Relaxed surfaces of Sr3BeO4 (R-3c)

Miller indices refer to the conventional cell with roughly a = 7.2 Å, c = 15.2 Å. A slab's termination, or an adsorbate's site, needn't be the most stable one. Unless it was free, the lattice is the bulk crystal's, which may come from another functional.

A (0001) slab (12 Be, 48 O and 36 Sr atoms), relaxed in r2SCAN+rVV10:
96
Lattice="7.2324 0 0 0 12.5269 0 0 0 30.6366" pbc="T T F"
O 0.02 0.022 8.12
Sr 2.139 0.254 8.925
Sr 5.924 1.672 8.901
O 5.609 4.361 8.932
Be 7.199 4.351 8.92
O 0.801 5.699 8.895
O 4.378 8.86 8.929
Sr 6.531 10.544 8.897
Sr 2.898 4.104 9.03
Sr 5.806 6.819 9.045
Be 3.597 10.246 8.993
Sr 2.076 7.879 9.073
O 2.04 10.236 9.101
O 0.745 3.049 9.19
O 4.334 11.579 9.196
O 3.612 2.101 10.107
O 7.226 8.325 10.267
O 2.864 4.912 11.404
O 1.558 0 11.491
Sr 4.279 0 11.462
Be 7.225 -0.001 11.469
O 6.443 1.353 11.488
Sr 1.476 2.514 11.503
Sr 5.146 3.688 11.452
Be 3.637 6.264 11.483
O 5.191 6.283 11.477
O 2.834 7.598 11.499
Sr 5.082 8.886 11.501
Sr 1.446 9.99 11.536
O 6.458 11.171 11.538
Sr 0.668 6.244 11.557
O 0.012 4.177 12.785
O 3.608 10.437 12.812
Be 3.622 2.093 14.044
Sr 6.568 2.078 14.041
O 4.393 3.45 14.005
O 0.778 6.995 14.046
Sr 2.148 12.065 14.047
O 4.4 0.748 14.066
O 2.064 2.091 14.059
Sr 2.141 4.628 14.058
Sr 5.746 5.784 14.05
O 5.668 8.342 14.05
Be 7.226 8.346 14.062
Sr 2.952 8.361 14.053
O 0.775 9.689 14.091
Sr 5.755 10.924 14.05
O 0 0 15.318
O 3.616 6.263 15.318
O 6.457 2.838 16.545
Sr 5.084 0.462 16.59
Sr 1.477 1.603 16.586
Be 0.006 4.181 16.574
O 1.564 4.185 16.586
Sr 4.28 4.166 16.584
O 6.454 5.532 16.591
Sr 1.486 6.743 16.586
Sr 5.092 7.899 16.579
O 2.84 9.077 16.632
Sr 0.664 10.449 16.596
Be 3.611 10.434 16.592
O 5.169 10.435 16.578
O 2.832 11.778 16.571
O 3.625 2.09 17.825
O 7.221 8.349 17.851
O 5.674 0 19.145
O 0.774 1.356 19.098
Sr 5.786 2.537 19.1
Sr 2.15 3.641 19.136
O 4.399 4.929 19.137
Sr 6.564 6.283 19.079
Sr 5.756 10.013 19.134
O 0.79 11.174 19.149
Be 0.007 0.001 19.168
Sr 2.953 0 19.174
O 2.042 6.244 19.16
Be 3.596 6.263 19.153
O 4.368 7.615 19.232
Sr 2.086 8.839 19.185
O 0.006 4.202 20.369
O 3.62 10.426 20.529
O 2.898 0.948 21.441
O 6.487 9.478 21.446
O 5.192 2.29 21.536
Be 3.636 2.281 21.644
Sr 5.156 4.648 21.564
Sr 1.426 5.708 21.591
Sr 4.335 8.423 21.607
Sr 0.701 1.983 21.74
O 2.854 3.667 21.708
O 6.431 6.828 21.742
Be 0.034 8.176 21.717
O 1.623 8.166 21.704
Sr 1.308 10.855 21.736
Sr 5.094 12.273 21.712
O 7.213 12.505 22.517

A (10-14) slab (8 Be, 32 O and 24 Sr atoms), relaxed in r2SCAN+rVV10:
64
Lattice="7.2324 0 0 0 9.7744 0 0 0 27.823" pbc="T T F"
Sr 2.352 3.639 7.935
Sr 4.88 8.526 7.935
O 4.465 2.575 8.433
O 2.768 7.463 8.433
O 0.214 4.001 8.988
O 7.018 8.889 8.988
Be 3.633 1.471 9.092
Sr 6.665 1.549 9.074
Sr 0.568 6.437 9.074
Be 3.599 6.359 9.092
O 2.084 1.624 9.15
O 5.148 6.511 9.15
O 4.339 0.255 9.736
O 2.894 5.142 9.736
Sr 5.201 4.23 10.2
Sr 2.031 9.117 10.2
Sr 1.513 3.268 11.048
Sr 5.719 8.156 11.048
O 6.458 2.187 11.512
O 0.775 7.074 11.512
O 1.546 1.072 12.31
Sr 4.233 1.052 12.273
Be 7.226 1.063 12.28
O 3.651 3.502 12.301
Be 0.006 5.95 12.28
Sr 2.999 5.939 12.273
O 5.687 5.959 12.31
O 3.582 8.39 12.301
O 0.791 4.81 12.989
O 6.441 9.697 12.989
Sr 5.766 3.754 13.561
Sr 1.466 8.641 13.561
Sr 2.15 2.77 14.262
Sr 5.082 7.657 14.262
O 4.407 1.714 14.834
O 2.825 6.601 14.834
O 2.071 0.565 15.513
Be 3.622 0.574 15.543
O 0.035 3.022 15.522
Be 3.61 5.461 15.543
O 5.162 5.452 15.513
O 7.198 7.909 15.522
Sr 6.615 0.585 15.55
Sr 0.617 5.472 15.55
O 2.841 4.337 16.312
O 4.391 9.224 16.312
Sr 5.129 3.256 16.775
Sr 2.103 8.143 16.775
Sr 1.585 2.294 17.623
Sr 5.647 7.182 17.623
O 6.51 1.382 18.087
O 0.723 6.27 18.087
O 1.532 0.013 18.673
Sr 4.184 0.088 18.749
Be 7.215 0.166 18.731
O 5.7 4.901 18.673
Sr 3.048 4.975 18.749
Be 0.017 5.053 18.731
O 3.831 2.523 18.835
O 3.402 7.41 18.835
O 0.849 3.949 19.39
O 6.384 8.836 19.39
Sr 5.968 2.885 19.888
Sr 1.264 7.772 19.888

A (11-20) slab (6 Be, 24 O and 18 Sr atoms), relaxed in r2SCAN+rVV10:
48
Lattice="6.575 0 0 -1.3805 9.6764 0 0 0 25.7488" pbc="T T F"
O 2.942 2.419 7.799
Sr 4.067 0.281 7.937
Sr 1.817 4.557 7.937
O 3.25 6.337 8.618
Sr -1.035 7.257 8.636
O 1.254 8.178 8.618
O -0.319 4.895 9.136
O 4.823 9.62 9.136
Be 2.942 2.419 9.318
Be 2.252 7.257 9.342
Sr -0.345 2.419 9.859
O 3.708 1.312 10.106
O 2.177 3.526 10.106
Sr 3.958 5.289 10.768
Sr 0.546 9.226 10.768
O 2.252 7.257 10.912
Sr 0.647 5.286 11.39
O -1.035 7.257 11.359
Sr 3.857 9.229 11.39
O 0.49 1.37 12.027
O 5.395 3.468 12.027
Sr 2.942 2.419 12.237
Be -0.345 2.419 12.822
O 3.288 0 12.874
O 2.597 4.838 12.874
Be -1.035 7.257 12.927
Sr 2.252 7.257 13.512
O -0.201 6.208 13.722
O 4.705 8.306 13.722
Sr 1.337 0.447 14.359
O -0.345 2.419 14.39
Sr 4.547 4.391 14.359
O 2.942 2.419 14.836
Sr 4.648 0.451 14.981
Sr 1.236 4.387 14.981
O 3.018 6.151 15.643
O 1.487 8.364 15.643
Sr -1.035 7.257 15.89
Be 2.942 2.419 16.407
Be 2.252 7.257 16.431
O 0.372 0.056 16.613
O 5.513 4.782 16.613
O 3.94 1.499 17.131
Sr -0.345 2.419 17.113
O 1.945 3.339 17.131
Sr 3.377 5.12 17.812
Sr 1.127 9.395 17.812
O 2.252 7.257 17.95

A (01-15) slab (16 Be, 64 O and 48 Sr atoms), relaxed in r2SCAN+rVV10:
128
Lattice="7.2324 0 0 0 23.218 0 0 0 26.3609" pbc="T T F"
Be 0.325 1.404 7.738
O 6.907 2.655 7.835
Sr 6.217 13.268 7.85
Sr 4.756 6.934 8.011
Sr 1.137 18.395 8.117
O 0.742 0.132 8.23
O 3.839 9.052 8.475
O 0.096 20.383 8.527
O 2.754 5.905 8.571
O 4.249 12.504 8.575
O 6.412 17.272 8.703
Sr 2.414 10.875 8.846
Sr 5.835 22.222 8.768
Sr 0.632 4.572 8.951
Be 3.561 4.692 9.086
O 5.121 4.826 9.117
O 1.564 16.077 9.147
Be 7.225 16.055 9.156
O 0.19 11.982 9.284
Sr 4.237 16.193 9.313
Sr 2.112 21.567 9.271
Sr 5.784 9.988 9.454
O 3.78 0.252 9.626
Sr 5.138 2.377 9.693
O 2.826 3.487 9.711
O 6.389 14.838 9.669
O 4.289 20.432 9.941
O 0.725 8.966 10.011
Sr 1.621 1.386 10.378
Sr 2.81 7.658 10.375
O 5.641 7.653 10.351
Be 7.195 7.67 10.443
Sr 1.511 13.86 10.391
O 1.989 19.079 10.352
Be 3.534 19.18 10.434
Sr 6.399 19.189 10.441
Sr 5.004 12.975 10.874
O 7.224 3.358 11.014
O 0.723 6.452 11.038
O 6.504 0.196 11.055
O 4.308 17.957 11.055
O 2.812 11.835 11.27
O 3.617 14.952 11.276
Sr 5.724 5.33 11.465
Sr 2.065 16.916 11.686
Be 0.038 22.238 11.69
O 1.598 22.203 11.677
Sr 4.299 22.283 11.691
O 5.184 10.656 11.791
Sr 0.694 10.59 11.909
Be 3.613 10.629 11.854
Sr 2.127 4.341 11.963
Sr 5.728 15.918 12.279
O 2.845 9.426 12.432
O 6.475 21.061 12.361
O 3.591 6.345 12.491
O 4.402 3.258 12.602
O 0.751 14.817 12.635
O 7.178 17.931 12.554
Sr 6.557 1.989 12.886
Sr 5.071 8.31 12.912
Sr 1.438 19.928 12.857
O 2.049 1.992 13.022
Be 3.606 2.031 13.076
O 5.666 13.639 13.338
Be 7.222 13.601 13.285
Sr 1.455 7.321 13.449
Sr 2.941 13.643 13.475
Sr 5.054 18.921 13.503
O 4.367 0.814 13.725
O 0.786 12.374 13.759
O 3.562 20.919 13.807
O 6.462 6.205 13.929
O 7.208 9.286 13.87
O 2.859 17.789 14
Sr 2.112 22.931 14.082
Sr 5.743 11.29 14.398
Sr 4.31 5.041 14.452
Be 7.229 5.002 14.507
O 1.568 4.975 14.57
Sr 0.682 16.567 14.67
Be 3.654 16.611 14.671
O 5.214 16.646 14.684
Sr 5.682 21.933 14.674
Sr 2.107 10.301 14.895
O 0.001 0.679 15.085
O 6.429 3.796 15.09
O 4.339 9.179 15.323
O 3.607 12.273 15.347
O 2.888 15.435 15.306
O 0.692 20.892 15.306
Sr 1.387 2.656 15.486
Be 3.579 7.961 15.918
Sr 2.783 19.66 15.92
Be 7.15 19.67 15.927
Sr 5.127 1.771 15.97
O 2.024 7.979 16.009
Sr 6.426 7.973 15.986
Sr 5.237 14.245 15.983
O 5.605 19.77 16.009
O 4.341 6.665 16.35
O 0.673 18.417 16.42
O 2.773 0.793 16.692
O 6.442 12.144 16.65
Sr 1.522 13.254 16.668
O 0.164 15.38 16.735
Sr 2.167 5.643 16.907
Sr 0.621 22.656 17.047
O 3.806 3.649 17.077
Sr 5.728 17.282 17.09
O 1.505 10.805 17.244
Be 3.608 22.794 17.204
O 5.18 22.772 17.214
Be 7.177 10.939 17.275
Sr 4.248 11.059 17.41
Sr 6.03 4.756 17.515
Sr 2.218 16.628 17.593
O 2.796 21.578 17.658
O 0.633 3.127 17.785
O 6.371 9.726 17.79
O 3.712 18.466 17.834
O 0.222 6.579 17.886
O 4.359 15.499 18.13
Sr 4.754 20.454 18.244
Sr 1.14 8.698 18.35
Sr 2.601 2.363 18.511
O 3.291 12.976 18.526
Be 3.941 14.227 18.623

A (10-11) slab (8 Be, 32 O and 24 Sr atoms), relaxed in r2SCAN+rVV10 with the first 22 atoms held:
64
Lattice="6.575 0 0 -1.3805 12.0806 0 0 0 26.9861" pbc="T T F"
O 2.252 4.88 11.845
O 4.849 10.92 11.845
O 2.597 1.71 12.045
O 5.195 7.751 12.045
O 5.54 4.581 12.245
O 1.562 10.621 12.245
Sr 4.605 0.472 12.963
Sr 0.627 6.512 12.963
Sr 1.317 0.076 13.493
O -0.178 2.347 13.493
Be 5.54 3.648 13.493
Sr 3.914 6.116 13.493
O 2.419 8.387 13.493
Be 1.562 9.688 13.493
Sr 2.252 3.252 14.023
Sr 4.849 9.292 14.023
O 4.683 4.017 14.741
O 0.705 10.057 14.741
O 1.907 5.586 14.941
O 4.504 11.626 14.941
O 3.109 1.115 15.142
O 5.706 7.155 15.142
O 4.853 0.701 7.183
Be 3.692 1.405 7.64
Sr 4.184 10.532 7.972
Sr 0.138 1.815 8.296
Sr 2.6 7.514 8.405
O 2.646 1.904 8.5
O 4.795 8.348 8.882
O 2.204 9.888 9.128
O 6.08 3.824 9.274
O -0.783 11.583 9.424
O 3.301 5.587 9.511
Sr 5.596 6.126 9.951
Sr 2.958 0.012 10.118
Sr 3.911 3.328 10.382
O 1.398 7.126 10.525
Sr -0.078 9.306 10.486
O 5.377 1.09 10.579
Be 2.292 5.824 10.627
Be 4.879 11.906 10.637
Sr 3.245 8.984 11.198
Sr 0.593 3.038 11.251
Sr 5.452 1.905 15.74
Sr 1.535 7.862 15.774
Be 2.204 1.476 16.366
Be 4.834 7.508 16.352
O 3.942 8.793 16.397
O 1.465 2.843 16.487
Sr -0.011 4.986 16.529
Sr 2.46 11.102 16.586
Sr -0.719 10.578 16.859
Sr 3.294 4.604 17.066
O 1.93 0.415 17.422
O 4.846 6.601 17.611
O 5.256 3.205 17.735
O 1.1 9.194 17.811
O 1.569 6.161 18.114
O 4.263 11.765 18.474
Sr 0.36 1.836 18.6
Sr 3.084 8.001 18.583
Sr -0.124 7.606 19.067
Be 4.455 10.65 19.369
O 4.745 9.31 19.783

A (10-11) slab (8 Be, 32 O and 24 Sr atoms), relaxed in r2SCAN+rVV10:
64
Lattice="7.2324 0 0 0 10.9825 0 0 0 26.9861" pbc="T T F"
O 6.397 2.7 7.223
Be 0.458 3.323 7.251
O 1.732 3.902 7.585
Sr 4.196 3.626 7.706
Sr 5.888 0.511 8.21
Sr 1.959 6.386 8.377
O 3.958 1.737 9.06
O 2.929 8.411 9.134
O 7.19 7.014 9.316
O 4.362 5.303 9.366
O 0.582 0.578 9.56
Sr 1.716 2.605 10.008
Sr 5.044 7.908 10.021
Sr 2.892 10.479 10.335
O 5.592 10.432 10.437
Be 7.142 10.631 10.589
Be 3.57 5.03 10.659
O 2.021 5.134 10.664
Sr 6.551 5.184 10.702
Sr 5.11 2.049 11.174
Sr 1.437 7.693 11.199
O 0.706 10.056 11.784
O 7.218 3.112 11.883
O 4.342 4.579 11.946
O 2.836 1.701 12.145
O 3.59 8.617 12.115
O 6.399 7.102 12.35
Sr 5.711 9.552 12.922
Sr 2.08 4.113 12.98
Sr 0.63 1.115 13.394
Be 3.581 1.138 13.395
O 5.144 1.116 13.416
Be 7.198 6.637 13.591
O 1.528 6.658 13.57
Sr 4.246 6.66 13.592
Sr 5.696 3.661 14.007
Sr 2.095 9.206 14.064
O 2.782 0.672 14.636
O 6.452 6.074 14.841
O 7.206 10.14 14.871
O 0.726 3.196 15.04
O 3.602 4.663 15.103
O 4.322 8.701 15.202
Sr 5.053 0.081 15.787
Sr 1.494 5.725 15.812
Sr 2.935 2.591 16.285
O 5.637 2.641 16.322
Be 7.186 2.745 16.327
Be 3.526 8.126 16.397
O 1.976 8.325 16.549
Sr 6.509 8.278 16.651
Sr 5.332 5.17 16.978
Sr 1.428 10.849 16.965
O 4.198 7.197 17.426
O 0.746 2.472 17.62
O 3.574 0.761 17.67
O 0.342 6.038 17.926
O 6.546 10.346 17.852
Sr 5.576 1.388 18.61
Sr 2.271 7.264 18.776
Sr 0.58 4.149 19.28
O 5.348 3.873 19.401
Be 4.074 4.452 19.735
O 2.781 5.075 19.763

A (0001) slab (16 Be, 64 O and 48 Sr atoms), relaxed in r2SCAN+rVV10 with the first 34 atoms held:
128
Lattice="7.2324 0 0 0 12.5269 0 0 0 35.7155" pbc="T T F"
O 0 0 15.318
O 3.616 6.263 15.318
Sr 5.094 0.471 16.588
Sr 1.477 1.617 16.588
O 6.453 2.826 16.588
Be 0 4.176 16.588
O 1.558 4.176 16.588
Sr 4.278 4.176 16.588
O 6.453 5.525 16.588
Sr 1.477 6.735 16.588
Sr 5.094 7.88 16.588
O 2.837 9.09 16.588
Sr 0.661 10.439 16.588
Be 3.616 10.439 16.588
O 5.174 10.439 16.588
O 2.837 11.788 16.588
O 3.616 2.088 17.858
O 0 8.351 17.858
Be 0 0 19.127
Sr 2.955 0 19.127
O 5.674 0 19.127
O 0.779 1.349 19.127
Sr 5.755 2.559 19.127
Sr 2.139 3.704 19.127
O 4.395 4.914 19.127
O 2.058 6.263 19.127
Be 3.616 6.263 19.127
Sr 6.571 6.263 19.127
O 4.395 7.613 19.127
Sr 2.139 8.822 19.127
Sr 5.755 9.968 19.127
O 0.779 11.177 19.127
O 0 4.176 20.397
O 3.616 10.439 20.397
O 0.02 0.025 8.112
Sr 2.137 0.257 8.926
Sr 5.924 1.671 8.901
O 5.609 4.362 8.933
Be 7.198 4.351 8.922
O 0.802 5.698 8.899
O 4.378 8.865 8.924
Sr 6.531 10.547 8.894
Sr 2.898 4.105 9.035
Sr 5.806 6.823 9.043
Be 3.597 10.251 8.99
Sr 2.076 7.884 9.07
O 2.041 10.242 9.102
O 0.743 3.048 9.194
O 4.336 11.585 9.191
O 3.612 2.102 10.112
O 7.226 8.328 10.261
Sr 5.15 3.689 11.449
O 2.866 4.91 11.412
O 1.557 0.002 11.498
Sr 4.278 -0.001 11.462
Be 7.224 0.001 11.475
O 6.441 1.354 11.497
Sr 1.478 2.514 11.507
Be 3.637 6.264 11.48
O 5.191 6.282 11.472
O 2.833 7.597 11.491
Sr 5.079 8.888 11.497
Sr 1.445 9.991 11.538
O 6.456 11.173 11.538
Sr 0.668 6.245 11.552
O 0.012 4.177 12.787
O 3.607 10.441 12.811
Be 3.623 2.095 14.049
Sr 6.569 2.08 14.041
O 4.397 3.45 14.012
Sr 5.746 5.788 14.046
O 0.777 6.995 14.04
O 5.668 8.342 14.038
O 4.4 0.75 14.07
O 2.065 2.094 14.067
Sr 2.142 4.632 14.055
Be 7.225 8.346 14.053
Sr 2.953 8.361 14.056
O 0.772 9.69 14.081
Sr 5.753 10.921 14.05
Sr 2.149 12.063 14.052
O 2.845 0.749 21.634
O 1.551 8.345 21.649
O 6.449 9.689 21.646
Sr 0.663 2.078 21.659
Be 3.624 2.093 21.662
O 5.181 2.097 21.677
O 2.839 3.445 21.676
Sr 5.103 4.651 21.67
Sr 1.474 5.807 21.661
O 6.452 6.989 21.703
Be 7.226 8.345 21.667
Sr 4.28 8.359 21.674
Sr 1.467 10.903 21.664
Sr 5.095 12.045 21.665
O 3.604 6.262 22.929
O 0.01 12.525 22.905
Sr 2.171 0.448 24.178
Sr 5.769 1.551 24.218
O 0.783 2.843 24.225
Sr 2.948 4.194 24.163
O 5.657 4.157 24.243
Be 7.211 4.175 24.235
Sr 2.139 7.925 24.209
O 4.407 9.085 24.218
O 2.059 10.437 24.217
Be 3.625 10.439 24.241
O 4.392 11.793 24.178
O 0.75 5.529 24.303
Sr 5.699 6.75 24.266
Sr 6.571 10.44 24.253
O 3.623 2.111 25.455
O 0.004 8.337 25.604
O 2.873 7.391 26.521
O 6.513 11.381 26.525
O 1.575 0.197 26.614
Sr 1.54 2.555 26.645
Be 0.019 0.188 26.725
Sr 5.042 3.616 26.673
Sr 0.718 6.334 26.681
O 6.47 1.574 26.791
O 2.814 4.741 26.816
Be 3.65 6.088 26.794
O 5.24 6.077 26.783
Sr 4.924 8.768 26.815
Sr 1.48 10.183 26.789
Sr 4.317 12.419 26.822
O 3.596 10.414 27.604
